Relaxed structures from a DFT study of the reaction Cl* + H* → HCl(g) (recombinative desorption) at the two atoms of one dimer (Si-Cl and Ge-H) on otherwise clean Si(001)-2×1

They can include metastable forms and reference structures, such as a clean host or a free molecule. Learned potentials proposed many of the starting structures, and made any amorphous part.

A slab (ClGeH33Si111), relaxed in r2SCAN+rVV10 with the first 64 atoms held:
146
Lattice="15.3748 0 0 0 15.3748 0 0 0 22.5" pbc="T T F"
H 1.922 0.789 6
H 5.766 0.789 6
H 9.609 0.789 6
H 13.453 0.789 6
H 1.922 3.055 6
H 5.766 3.055 6
H 9.609 3.055 6
H 13.453 3.055 6
H 1.922 4.633 6
H 5.766 4.633 6
H 9.609 4.633 6
H 13.453 4.633 6
H 1.922 6.899 6
H 5.766 6.899 6
H 9.609 6.899 6
H 13.453 6.899 6
H 1.922 8.476 6
H 5.766 8.476 6
H 9.609 8.476 6
H 13.453 8.476 6
H 1.922 10.742 6
H 5.766 10.742 6
H 9.609 10.742 6
H 13.453 10.742 6
H 1.922 12.32 6
H 5.766 12.32 6
H 9.609 12.32 6
H 13.453 12.32 6
H 1.922 14.586 6
H 5.766 14.586 6
H 9.609 14.586 6
H 13.453 14.586 6
Si 1.922 1.922 6.968
Si 5.766 1.922 6.968
Si 9.609 1.922 6.968
Si 13.453 1.922 6.968
Si 1.922 5.766 6.968
Si 5.766 5.766 6.968
Si 9.609 5.766 6.968
Si 13.453 5.766 6.968
Si 1.922 9.609 6.968
Si 5.766 9.609 6.968
Si 9.609 9.609 6.968
Si 13.453 9.609 6.968
Si 1.922 13.453 6.968
Si 5.766 13.453 6.968
Si 9.609 13.453 6.968
Si 13.453 13.453 6.968
Si 0 1.922 8.327
Si 3.844 1.922 8.327
Si 7.687 1.922 8.327
Si 11.531 1.922 8.327
Si 0 5.766 8.327
Si 3.844 5.766 8.327
Si 7.687 5.766 8.327
Si 11.531 5.766 8.327
Si 0 9.609 8.327
Si 3.844 9.609 8.327
Si 7.687 9.609 8.327
Si 11.531 9.609 8.327
Si 0 13.453 8.327
Si 3.844 13.453 8.327
Si 7.687 13.453 8.327
Si 11.531 13.453 8.327
Si 3.861 0 9.688
Si 7.623 0 9.682
Si 11.544 0 9.687
Si 15.31 0 9.681
Si 3.903 3.841 9.678
Si 7.672 3.842 9.686
Si 11.587 3.845 9.688
Si 15.355 3.843 9.685
Si 3.86 7.687 9.684
Si 7.632 7.687 9.68
Si 11.561 7.687 9.678
Si 15.312 7.687 9.683
Si 3.903 11.533 9.678
Si 7.672 11.532 9.686
Si 11.587 11.53 9.688
Si 15.355 11.532 9.685
Si 1.89 0 10.94
Si 9.574 0 10.944
Si 1.951 3.844 10.938
Si 1.892 7.687 10.942
Si 9.594 7.687 10.927
Si 1.951 11.532 10.938
Si 9.632 3.849 10.958
Si 9.632 11.526 10.958
Si 5.739 0 11.146
Si 13.425 0 11.14
Si 5.789 3.834 11.132
Si 13.479 3.845 11.142
Si 5.743 7.687 11.133
Si 13.43 7.687 11.146
Si 5.789 11.541 11.132
Si 13.479 11.53 11.142
Si 1.923 1.923 12.266
Si 9.607 1.919 12.278
Si 1.924 5.764 12.267
Si 9.648 5.782 12.264
Si 1.925 9.611 12.267
Si 9.649 9.593 12.263
Si 1.923 13.452 12.266
Si 9.607 13.456 12.279
Si 13.456 1.92 12.549
Si 5.75 5.757 12.528
Si 5.75 9.617 12.529
Si 13.457 13.454 12.548
Si 5.768 1.922 12.557
Si 13.451 5.761 12.554
Si 13.451 9.613 12.555
Si 5.768 13.453 12.556
Si 7.791 5.793 13.747
Si 7.791 9.581 13.746
Si 0.109 1.814 13.803
Si 7.794 1.803 13.821
Si 3.736 2.03 13.804
Si 11.431 2.016 13.806
Si 3.738 5.654 13.804
Si 11.42 5.689 13.799
Si 0.108 5.87 13.799
Si 0.108 9.502 13.799
Si 3.737 9.722 13.804
Si 11.42 9.685 13.798
Si 3.737 13.346 13.804
Si 11.432 13.359 13.807
Si 0.109 13.558 13.802
Si 7.793 13.572 13.822
Si 2.849 0 14.535
Si 10.539 0 14.548
Si 0.995 3.843 14.536
Si 8.728 3.807 14.54
Si 2.861 7.688 14.535
Si 0.995 11.529 14.537
Si 8.727 11.568 14.539
Si 8.45 7.687 14.985
Ge 10.893 7.687 15.016
Si 10.939 3.85 15.233
Si 10.938 11.525 15.232
Si 0.627 -0.001 15.261
Si 8.315 0 15.287
Si 3.219 3.842 15.267
Si 0.637 7.686 15.254
Si 3.219 11.534 15.268
H 11.363 7.688 16.476
Cl 7.612 7.69 16.886

A slab (ClGeH33Si111), relaxed in r2SCAN+rVV10 with the first 64 atoms held:
146
Lattice="15.3748 0 0 0 15.3748 0 0 0 25" pbc="T T F"
H 1.922 0.789 6
H 5.766 0.789 6
H 9.609 0.789 6
H 13.453 0.789 6
H 1.922 3.055 6
H 5.766 3.055 6
H 9.609 3.055 6
H 13.453 3.055 6
H 1.922 4.633 6
H 5.766 4.633 6
H 9.609 4.633 6
H 13.453 4.633 6
H 1.922 6.899 6
H 5.766 6.899 6
H 9.609 6.899 6
H 13.453 6.899 6
H 1.922 8.476 6
H 5.766 8.476 6
H 9.609 8.476 6
H 13.453 8.476 6
H 1.922 10.742 6
H 5.766 10.742 6
H 9.609 10.742 6
H 13.453 10.742 6
H 1.922 12.32 6
H 5.766 12.32 6
H 9.609 12.32 6
H 13.453 12.32 6
H 1.922 14.586 6
H 5.766 14.586 6
H 9.609 14.586 6
H 13.453 14.586 6
Si 1.922 1.922 6.968
Si 5.766 1.922 6.968
Si 9.609 1.922 6.968
Si 13.453 1.922 6.968
Si 1.922 5.766 6.968
Si 5.766 5.766 6.968
Si 9.609 5.766 6.968
Si 13.453 5.766 6.968
Si 1.922 9.609 6.968
Si 5.766 9.609 6.968
Si 9.609 9.609 6.968
Si 13.453 9.609 6.968
Si 1.922 13.453 6.968
Si 5.766 13.453 6.968
Si 9.609 13.453 6.968
Si 13.453 13.453 6.968
Si 0 1.922 8.327
Si 3.844 1.922 8.327
Si 7.687 1.922 8.327
Si 11.531 1.922 8.327
Si 0 5.766 8.327
Si 3.844 5.766 8.327
Si 7.687 5.766 8.327
Si 11.531 5.766 8.327
Si 0 9.609 8.327
Si 3.844 9.609 8.327
Si 7.687 9.609 8.327
Si 11.531 9.609 8.327
Si 0 13.453 8.327
Si 3.844 13.453 8.327
Si 7.687 13.453 8.327
Si 11.531 13.453 8.327
Si 3.86 0 9.687
Si 7.623 0 9.682
Si 11.545 0 9.688
Si 15.311 0 9.682
Si 3.902 3.841 9.678
Si 7.673 3.842 9.686
Si 11.588 3.845 9.688
Si 15.355 3.843 9.685
Si 3.86 7.687 9.684
Si 7.632 7.687 9.68
Si 11.561 7.687 9.678
Si 15.312 7.687 9.683
Si 3.902 11.533 9.678
Si 7.673 11.532 9.686
Si 11.588 11.53 9.688
Si 15.355 11.532 9.685
Si 1.89 0 10.941
Si 9.573 0 10.944
Si 1.951 3.843 10.939
Si 1.892 7.687 10.942
Si 9.594 7.687 10.927
Si 1.951 11.532 10.939
Si 9.633 3.849 10.957
Si 9.633 11.526 10.958
Si 5.739 0 11.144
Si 13.426 0 11.142
Si 5.789 3.835 11.13
Si 13.48 3.844 11.144
Si 5.743 7.687 11.133
Si 13.43 7.687 11.147
Si 5.789 11.54 11.13
Si 13.48 11.531 11.144
Si 1.925 1.922 12.267
Si 9.608 1.92 12.279
Si 1.924 5.764 12.267
Si 9.649 5.781 12.263
Si 1.924 9.611 12.267
Si 9.649 9.593 12.263
Si 1.925 13.453 12.267
Si 9.608 13.455 12.28
Si 5.75 5.757 12.528
Si 5.75 9.617 12.528
Si 5.767 1.922 12.553
Si 13.457 1.92 12.552
Si 13.451 5.761 12.554
Si 13.451 9.613 12.555
Si 5.767 13.452 12.553
Si 13.457 13.455 12.551
Si 7.791 5.793 13.747
Si 7.79 9.582 13.746
Si 0.111 1.814 13.804
Si 7.791 1.804 13.819
Si 3.739 2.03 13.804
Si 11.431 2.015 13.808
Si 3.738 5.655 13.803
Si 11.42 5.689 13.799
Si 0.108 5.87 13.8
Si 0.108 9.503 13.8
Si 3.737 9.721 13.803
Si 11.42 9.686 13.798
Si 3.739 13.345 13.804
Si 11.432 13.362 13.809
Si 0.111 13.559 13.804
Si 7.791 13.57 13.819
Si 2.859 0 14.541
Si 10.532 0.001 14.548
Si 0.996 3.844 14.537
Si 8.727 3.807 14.54
Si 2.861 7.688 14.536
Si 0.997 11.529 14.537
Si 8.727 11.567 14.539
Si 8.45 7.687 14.984
Ge 10.893 7.688 15.016
Si 10.939 3.85 15.234
Si 10.938 11.526 15.233
Si 0.635 -0.001 15.261
Si 8.306 0 15.282
Si 3.22 3.843 15.266
Si 0.637 7.686 15.254
Si 3.221 11.533 15.267
H 11.362 7.688 16.476
Cl 7.61 7.687 16.884

A slab (GeH32Si111), relaxed in r2SCAN+rVV10 with the first 64 atoms held:
144
Lattice="15.3748 0 0 0 15.3748 0 0 0 25" pbc="T T F"
H 1.922 0.789 6
H 5.766 0.789 6
H 9.609 0.789 6
H 13.453 0.789 6
H 1.922 3.055 6
H 5.766 3.055 6
H 9.609 3.055 6
H 13.453 3.055 6
H 1.922 4.633 6
H 5.766 4.633 6
H 9.609 4.633 6
H 13.453 4.633 6
H 1.922 6.899 6
H 5.766 6.899 6
H 9.609 6.899 6
H 13.453 6.899 6
H 1.922 8.476 6
H 5.766 8.476 6
H 9.609 8.476 6
H 13.453 8.476 6
H 1.922 10.742 6
H 5.766 10.742 6
H 9.609 10.742 6
H 13.453 10.742 6
H 1.922 12.32 6
H 5.766 12.32 6
H 9.609 12.32 6
H 13.453 12.32 6
H 1.922 14.586 6
H 5.766 14.586 6
H 9.609 14.586 6
H 13.453 14.586 6
Si 1.922 1.922 6.968
Si 5.766 1.922 6.968
Si 9.609 1.922 6.968
Si 13.453 1.922 6.968
Si 1.922 5.766 6.968
Si 5.766 5.766 6.968
Si 9.609 5.766 6.968
Si 13.453 5.766 6.968
Si 1.922 9.609 6.968
Si 5.766 9.609 6.968
Si 9.609 9.609 6.968
Si 13.453 9.609 6.968
Si 1.922 13.453 6.968
Si 5.766 13.453 6.968
Si 9.609 13.453 6.968
Si 13.453 13.453 6.968
Si 0 1.922 8.327
Si 3.844 1.922 8.327
Si 7.687 1.922 8.327
Si 11.531 1.922 8.327
Si 0 5.766 8.327
Si 3.844 5.766 8.327
Si 7.687 5.766 8.327
Si 11.531 5.766 8.327
Si 0 9.609 8.327
Si 3.844 9.609 8.327
Si 7.687 9.609 8.327
Si 11.531 9.609 8.327
Si 0 13.453 8.327
Si 3.844 13.453 8.327
Si 7.687 13.453 8.327
Si 11.531 13.453 8.327
Si 3.861 0 9.688
Si 7.624 0 9.682
Si 11.546 0 9.688
Si 15.312 0 9.681
Si 3.901 3.842 9.678
Si 7.67 3.842 9.683
Si 11.588 3.845 9.688
Si 15.35 3.844 9.687
Si 3.859 7.687 9.685
Si 7.639 7.687 9.682
Si 11.562 7.687 9.68
Si 15.312 7.687 9.682
Si 3.901 11.532 9.678
Si 7.671 11.533 9.683
Si 11.588 11.53 9.688
Si 15.35 11.531 9.687
Si 1.891 0 10.942
Si 9.574 0 10.943
Si 1.948 3.842 10.937
Si 1.891 7.687 10.942
Si 9.599 7.687 10.938
Si 1.948 11.532 10.937
Si 9.629 3.845 10.952
Si 9.629 11.531 10.952
Si 5.741 0 11.145
Si 13.428 0 11.141
Si 5.79 3.834 11.129
Si 5.747 7.687 11.129
Si 13.434 7.687 11.148
Si 5.79 11.54 11.129
Si 13.476 3.85 11.151
Si 13.476 11.525 11.151
Si 1.925 1.923 12.267
Si 9.611 1.918 12.276
Si 1.922 5.762 12.266
Si 9.677 5.773 12.271
Si 1.922 9.612 12.266
Si 9.677 9.602 12.271
Si 1.925 13.452 12.268
Si 9.611 13.457 12.277
Si 5.747 5.761 12.524
Si 5.746 9.613 12.524
Si 13.46 13.456 12.55
Si 5.769 1.925 12.554
Si 13.459 1.919 12.55
Si 13.438 5.769 12.565
Si 13.438 9.606 12.565
Si 5.769 13.449 12.553
Si 0.113 1.814 13.806
Si 7.794 1.808 13.816
Si 3.74 2.033 13.802
Si 11.434 2.017 13.805
Si 3.736 5.652 13.802
Si 7.78 5.769 13.766
Si 11.419 5.765 13.836
Si 0.104 5.871 13.798
Si 0.104 9.503 13.799
Si 7.779 9.605 13.766
Si 11.419 9.611 13.836
Si 3.736 9.724 13.802
Si 3.741 13.342 13.803
Si 11.435 13.359 13.806
Si 0.112 13.558 13.806
Si 7.793 13.566 13.816
Si 2.865 0 14.535
Si 10.536 0.001 14.542
Si 0.995 3.846 14.538
Si 8.765 3.801 14.531
Si 2.863 7.688 14.531
Si 0.996 11.527 14.538
Si 8.762 11.573 14.53
Si 8.85 7.687 14.553
Si 10.967 3.868 15.217
Si 0.642 7.686 15.249
Si 10.965 11.507 15.216
Si 0.645 -0.001 15.261
Si 8.31 0 15.272
Si 3.221 3.842 15.269
Ge 11.094 7.688 15.348
Si 3.222 11.533 15.271
